Relaxed structures: F-43m GaAs(111)B on Fddd RuGa2(001)

4 cells of GaAs(111)B on 3 of RuGa2(001), with [1-10] along [010]; the film is strained by +2.2% and +2.1% in the plane and −0.9% along its normal. The learned potential PET-MAD placed the film on the substrate, for up to three pairs of terminations. DFT then relaxed up to 6 Å on each side of the interface, with the rest of the substrate held and the rest of the film rigid, and the same atoms of each slab alone.

The strained slab of F-43m GaAs(111)B alone (28 As and 28 Ga atoms), relaxed in r2SCAN+rVV10:
56
Lattice="7.0631 4.0816 0 -7.0696 4.0816 0 0 0 34.56" pbc="T T F"
Ga -0.211 5.33 6.89
As -4.893 5.328 7.834
As -1.298 3.396 8.12
As 2.013 5.328 8.12
As -1.3 7.261 8.123
Ga 4.51 5.328 8.558
Ga 1.074 3.138 8.949
Ga -2.703 5.327 8.955
Ga 1.072 7.517 8.95
As 4.521 5.326 11.159
As 0.997 3.281 11.377
As -2.545 5.327 11.383
As 0.993 7.372 11.378
Ga -0.179 1.244 12.104
Ga -3.714 3.285 12.104
Ga 3.352 3.285 12.104
Ga -0.182 5.326 12.104
As -0.18 1.244 14.553
As -3.714 3.285 14.553
As 3.352 3.285 14.553
As -0.183 5.326 14.553
Ga -1.359 3.285 15.337
Ga -4.893 5.326 15.337
Ga 2.173 5.326 15.337
Ga -1.362 7.367 15.337
As -1.359 3.285 17.787
As -4.894 5.326 17.787
As 2.173 5.326 17.787
As -1.362 7.367 17.787
Ga 0.997 3.285 18.571
Ga -2.538 5.326 18.571
Ga 4.528 5.326 18.571
Ga 0.994 7.367 18.571
As 0.997 3.285 21.021
As -2.538 5.326 21.021
As 4.528 5.326 21.021
As 0.993 7.367 21.021
Ga -0.179 1.244 21.805
Ga -3.714 3.285 21.805
Ga 3.352 3.285 21.805
Ga -0.182 5.326 21.805
As -0.175 1.236 24.248
As -3.714 3.28 24.249
As 3.354 3.281 24.248
As -0.177 5.325 24.248
Ga -1.354 3.281 25.009
Ga -4.892 5.317 25.076
Ga 2.175 5.324 25.078
Ga -1.355 7.361 25.074
As -1.357 3.275 27.505
Ga 1.184 3.273 27.64
As -5.022 5.093 27.562
Ga 4.441 5.157 27.638
Ga -2.63 5.472 27.636
As 2.048 5.535 27.565
As -1.106 7.354 27.56

The interface (28 As, 94 Ga and 33 Ru atoms), relaxed in r2SCAN+rVV10:
155
Lattice="7.0631 4.0816 0 -7.0696 4.0816 0 0 0 60.48" pbc="T T F"
Ga -1.219 3.422 6.98
Ga 3.492 3.422 6.98
Ga -3.503 4.741 6.983
Ga 1.208 4.741 6.983
Ga 5.919 4.741 6.983
Ga 1.133 7.504 6.98
Ru 1.173 2.041 7.205
Ru -1.186 6.122 7.205
Ru 3.525 6.122 7.205
Ga -4.717 2.746 9.254
Ga -0.007 2.746 9.254
Ga 4.704 2.746 9.254
Ru -2.362 4.079 9.336
Ru 2.349 4.079 9.336
Ru 7.06 4.079 9.336
Ga -4.723 5.417 9.254
Ga -0.012 5.417 9.254
Ga 4.699 5.417 9.254
Ga -0.023 1.357 11.442
Ga -2.335 2.723 11.441
Ga 2.375 2.723 11.441
Ga -2.381 5.439 11.442
Ga 2.329 5.439 11.442
Ga 0.017 6.804 11.441
Ru -4.715 4.082 11.477
Ru -0.004 4.082 11.477
Ru 4.707 4.082 11.477
Ga 1.195 0.69 13.611
Ru -1.179 2.041 13.611
Ru 3.532 2.041 13.611
Ga -3.553 3.391 13.611
Ga 1.157 3.391 13.611
Ga 5.868 3.391 13.611
Ga -1.164 4.772 13.611
Ga 3.547 4.772 13.611
Ru 1.173 6.122 13.611
Ga -1.161 0.691 15.778
Ru -3.535 2.041 15.778
Ru 1.176 2.041 15.778
Ga -1.198 3.391 15.778
Ga 3.513 3.391 15.778
Ga -3.519 4.772 15.778
Ga 1.192 4.772 15.778
Ru -1.183 6.122 15.778
Ga 1.154 7.473 15.778
Ru 0 0 17.945
Ga 2.337 1.35 17.945
Ga -4.695 2.731 17.945
Ga 0.016 2.731 17.945
Ga 4.726 2.731 17.945
Ru -2.359 4.082 17.945
Ru 2.352 4.082 17.945
Ga -0.022 5.432 17.945
Ga 4.689 5.432 17.945
Ga -0.019 1.35 20.112
Ga -2.34 2.731 20.112
Ga 2.371 2.731 20.112
Ru -4.714 4.082 20.112
Ru -0.003 4.082 20.112
Ru 4.708 4.082 20.112
Ga -2.377 5.432 20.112
Ga 2.334 5.432 20.112
Ga 0.012 6.813 20.112
Ga 1.195 0.69 22.279
Ru -1.179 2.041 22.279
Ru 3.532 2.041 22.279
Ga -3.553 3.391 22.279
Ga 1.157 3.391 22.279
Ga 5.868 3.391 22.279
Ga -1.164 4.772 22.279
Ga 3.547 4.772 22.279
Ru 1.173 6.122 22.279
Ga -1.138 0.685 24.441
Ru -3.533 2.042 24.44
Ru 1.171 2.042 24.448
Ga -1.199 3.388 24.442
Ga 3.513 3.395 24.434
Ga -3.513 4.776 24.431
Ru -1.176 6.125 24.447
Ga 1.174 4.777 24.452
Ga 1.161 7.467 24.455
Ga -4.67 2.706 26.625
Ga 0.011 2.756 26.614
Ru -2.362 4.099 26.594
Ru 2.355 4.079 26.59
Ga -4.745 5.387 26.592
Ga 4.7 5.394 26.582
Ga -2.357 6.803 26.607
Ru -0.002 8.143 26.644
Ga -0.025 5.476 26.657
Ga -2.376 2.709 28.708
Ga 2.422 2.722 28.729
Ga 0.087 1.328 28.794
Ru -4.725 4.017 28.793
Ru -0.058 4.084 28.791
Ru 4.738 4.087 28.775
Ga 2.233 5.381 28.805
Ga -2.328 5.469 28.811
Ga -0.03 6.848 29.015
As 0.116 2.598 30.995
As 3.391 4.641 30.959
As -3.499 4.771 31.005
Ga 5.834 4.565 31.092
Ga -0.986 4.763 31.114
Ga 2.156 6.868 31.094
Ga 2.392 2.625 31.796
As 5.9 4.64 33.639
As -1.138 4.743 33.65
As 2.27 6.753 33.645
As 2.36 2.657 34.14
Ga -2.366 2.654 34.419
Ga -5.936 4.656 34.573
Ga 1.151 4.748 34.573
Ga -2.29 6.734 34.576
As -2.352 2.653 37.007
As -5.887 4.694 37.007
As 1.179 4.693 37.007
As -2.356 6.734 37.007
Ga 0.003 2.653 37.791
Ga -3.531 4.694 37.791
Ga 3.535 4.694 37.791
Ga 0 6.734 37.791
As 0.003 2.653 40.241
As -3.532 4.693 40.241
As 3.535 4.693 40.241
As 0 6.734 40.241
Ga 2.359 2.653 41.025
Ga -1.176 4.694 41.025
Ga 5.89 4.694 41.025
Ga 2.356 6.734 41.025
As 2.358 2.653 43.474
As -1.176 4.693 43.474
As 5.89 4.693 43.474
As 2.355 6.734 43.474
Ga -2.352 2.653 44.258
Ga -5.887 4.694 44.258
Ga 1.18 4.694 44.258
Ga -2.355 6.734 44.258
As -2.352 2.653 46.708
As -5.887 4.694 46.708
As 1.179 4.693 46.708
As -2.356 6.734 46.708
Ga 0.001 2.649 47.468
Ga -3.532 4.694 47.462
Ga 3.539 4.694 47.464
Ga -0.002 6.738 47.465
As -0.072 2.529 49.997
As -3.54 4.689 50.038
As 3.662 4.683 49.992
As -0.068 6.835 49.993
Ga 2.307 2.716 50.329
Ga -1.104 4.683 50.325
Ga 2.311 6.653 50.325
Ga 5.886 4.675 51.271
As 5.894 4.661 53.534

The strained slab of F-43m GaAs(111)B alone (28 As and 28 Ga atoms), relaxed in r2SCAN+rVV10:
56
Lattice="7.0631 4.0816 0 -7.0696 4.0816 0 0 0 38.4" pbc="T T F"
As 0.061 2.66 7.614
As 3.48 4.648 7.615
As -3.586 4.752 7.616
Ga -1.466 1.099 8.662
Ga -4.163 2.659 8.672
Ga 2.348 2.659 8.664
Ga -1.467 4.22 8.662
As 2.354 2.659 11.1
As -1.165 4.729 11.051
As 5.901 4.671 11.051
As 2.313 6.741 11.058
Ga -2.357 2.659 11.828
Ga -5.883 4.718 11.842
Ga 1.184 4.681 11.842
Ga -2.379 6.74 11.842
As -2.35 2.659 14.3
As -5.885 4.7 14.3
As 1.181 4.7 14.3
As -2.353 6.74 14.3
Ga 0.006 2.659 15.084
Ga -3.529 4.7 15.084
Ga 3.537 4.7 15.084
Ga 0.002 6.74 15.084
As 0.005 2.659 17.533
As -3.53 4.7 17.533
As 3.537 4.7 17.533
As 0.002 6.74 17.533
Ga 2.361 2.659 18.317
Ga -1.174 4.7 18.317
Ga 5.893 4.7 18.317
Ga 2.358 6.74 18.317
As 2.361 2.659 20.767
As -1.174 4.7 20.767
As 5.892 4.7 20.767
As 2.358 6.74 20.767
Ga -2.35 2.659 21.551
Ga -5.885 4.7 21.551
Ga 1.182 4.7 21.551
Ga -2.353 6.74 21.551
As -2.35 2.659 24
As -5.885 4.7 24
As 1.181 4.7 24
As -2.353 6.74 24
Ga 0.003 2.655 24.76
Ga -3.53 4.7 24.755
Ga 3.541 4.7 24.756
Ga 0.001 6.745 24.758
As -0.07 2.535 27.289
As -3.538 4.695 27.33
As 3.665 4.689 27.284
As -0.066 6.842 27.285
Ga 2.309 2.722 27.621
Ga -1.102 4.689 27.618
Ga 2.313 6.659 27.617
Ga 5.888 4.681 28.563
As 5.896 4.667 30.826
